Relaxed structures from a DFT study of a free-standing 1.07 nm thick (0001) film of Ru (P63/mmc); 5 atomic layers, with 7.9 O atoms/nm² adsorbed in an ordered layer on the top face

They can include metastable forms, forms that only their symmetry keeps from distorting, and reference structures, such as a clean host or a free molecule. Many lattices were held, and may come from another functional.

A film (1 O and 10 Ru atoms), relaxed in PBEsol:
11
Lattice="4.063 2.3458 0 -1.3543 2.3458 0 0 0 23.5" pbc="T T F"
Ru 0.07 3.168 7.614
Ru 2.773 3.164 7.609
Ru 1.426 3.95 9.644
Ru 0.069 1.603 9.651
Ru 0.077 3.172 11.77
Ru 2.78 3.169 11.753
Ru 0.066 1.602 13.894
Ru 1.422 3.948 13.874
Ru 0.096 3.183 16
Ru 2.682 3.112 16.063
O -1.249 2.406 17.224

A film (1 O and 10 Ru atoms), relaxed in PBEsol:
11
Lattice="4.063 2.3458 0 -1.3543 2.3458 0 0 0 23.5" pbc="T T F"
Ru 1.348 0.812 7.578
Ru 2.664 3.135 7.583
Ru -0.03 1.58 9.621
Ru 2.69 1.587 9.601
Ru 1.337 0.806 11.713
Ru 2.688 3.15 11.753
Ru -0.026 1.582 13.884
Ru 2.702 1.593 13.863
Ru 1.293 0.78 15.941
Ru 2.733 3.176 15.999
O 2.638 1.557 17.158

A film (1 O and 10 Ru atoms), relaxed in r2SCAN:
11
Lattice="4.063 2.3458 0 -1.3543 2.3458 0 0 0 23.5" pbc="T T F"
Ru 1.346 0.811 7.536
Ru 2.667 3.137 7.541
Ru -0.031 1.58 9.6
Ru 2.691 1.587 9.576
Ru 1.339 0.807 11.706
Ru 2.689 3.15 11.748
Ru -0.027 1.582 13.901
Ru 2.706 1.596 13.877
Ru 1.289 0.778 15.973
Ru 2.736 3.177 16.035
O 2.634 1.554 17.199
